Relaxed surfaces of NiCo3Sn6Te6 (R-3)

Miller indices refer to the conventional cell with roughly a = 13.0 Å, c = 15.8 Å. A slab's termination, or an adsorbate's site, needn't be the most stable one. Unless it was free, the lattice is the bulk crystal's, which may come from another functional.

A (10-11) slab (6 Co, 2 Ni, 12 Sn and 12 Te atoms, net moment 3.7 μB), relaxed in r2SCAN with the first 16 atoms held:
32
Lattice="9.1769 0 0 -0.0457 9.1768 0 0 0 22.0575" pbc="T T F"
Te 1.648 3.099 5.797
Sn 1.611 6.076 5.891
Te 7.769 6.154 5.906
Sn 7.916 3.278 6.165
Te 4.527 7.713 7.14
Te 1.266 9.116 7.423
Sn 4.542 1.47 7.627
Sn 7.655 9.174 7.931
Co 2.201 2.245 8.155
Co 6.851 2.306 8.249
Ni 6.802 6.836 8.189
Co 2.272 6.896 8.216
Sn 3.011 4.56 8.833
Sn -0.018 6.182 8.983
Te 9.135 3.073 9.074
Te 5.944 4.567 9.051
Sn 2.891 1.431 10.402
Te 3.043 7.704 10.444
Te 5.97 1.38 10.468
Sn 6.054 7.604 10.515
Te 3.076 4.494 12.058
Te 9.013 5.979 12.094
Sn 9.033 2.919 12.209
Sn 6.004 4.535 12.376
Ni 2.267 2.194 12.678
Co 2.164 6.827 12.672
Co 6.679 2.126 12.78
Co 6.774 6.927 12.784
Sn 1.304 9.098 13.165
Sn 4.444 7.593 13.443
Te 7.66 9.125 13.654
Te 4.409 1.378 13.81

A (10-11) slab (6 Co, 2 Ni, 12 Sn and 12 Te atoms, net moment 3.7 μB), relaxed in r2SCAN with the first 16 atoms held:
32
Lattice="9.1769 0 0 -0.0457 9.1768 0 0 0 22.0575" pbc="T T F"
Te 4.428 1.376 5.728
Te 7.676 9.122 5.877
Sn 4.464 7.589 6.101
Sn 1.324 9.094 6.342
Co 6.798 6.919 6.745
Co 6.698 2.124 6.759
Ni 2.279 2.198 6.837
Co 2.171 6.817 6.833
Sn 6.019 4.532 7.165
Sn 9.048 2.918 7.329
Te 9.031 5.972 7.441
Te 3.09 4.495 7.47
Sn 6.136 7.618 9.011
Te 3.027 7.709 9.049
Te 6.013 1.376 9.074
Sn 2.904 1.467 9.113
Te 0.001 3.078 10.359
Te 5.96 4.568 10.462
Sn 0.007 6.166 10.552
Sn 3.025 4.575 10.807
Co 6.91 2.321 11.3
Ni 6.803 6.837 11.339
Co 2.299 6.911 11.29
Co 2.222 2.242 11.392
Sn 7.684 9.174 11.608
Sn 4.577 1.485 11.915
Te 1.292 9.116 12.133
Te 4.544 7.72 12.393
Sn 7.963 3.299 13.355
Te 7.782 6.164 13.622
Te 1.666 3.127 13.741
Sn 1.635 6.137 13.661

A (10-11) slab with F added as an adsorbate (6 Co, 1 F, 2 Ni, 12 Sn and 12 Te atoms, net moment 2.7 μB), relaxed in r2SCAN with the first 16 atoms held:
33
Lattice="9.1769 0 0 -0.0457 9.1768 0 0 0 22.0575" pbc="T T F"
Te 4.428 1.376 5.728
Te 7.676 9.122 5.877
Sn 4.464 7.589 6.101
Sn 1.324 9.094 6.342
Co 6.798 6.919 6.745
Co 6.698 2.124 6.759
Ni 2.279 2.198 6.837
Co 2.171 6.817 6.833
Sn 6.019 4.532 7.165
Sn 9.048 2.918 7.329
Te 9.031 5.972 7.441
Te 3.09 4.495 7.47
Sn 6.136 7.618 9.011
Te 3.027 7.709 9.049
Te 6.013 1.376 9.074
Sn 2.904 1.467 9.113
Te 0.018 3.071 10.31
Te 5.986 4.583 10.431
Sn 0 6.159 10.519
Sn 3.061 4.571 10.744
Co 6.924 2.327 11.275
Ni 6.82 6.848 11.341
Co 2.313 6.909 11.328
Co 2.224 2.258 11.398
Sn 7.748 0.013 11.592
Sn 4.593 1.512 11.914
Te 1.298 9.129 12.147
Te 4.574 7.747 12.389
Sn 7.839 3.23 13.397
Sn 1.496 5.965 13.559
Te 7.737 6.108 13.649
Te 1.545 3.056 13.768
F 7.206 2.72 15.165
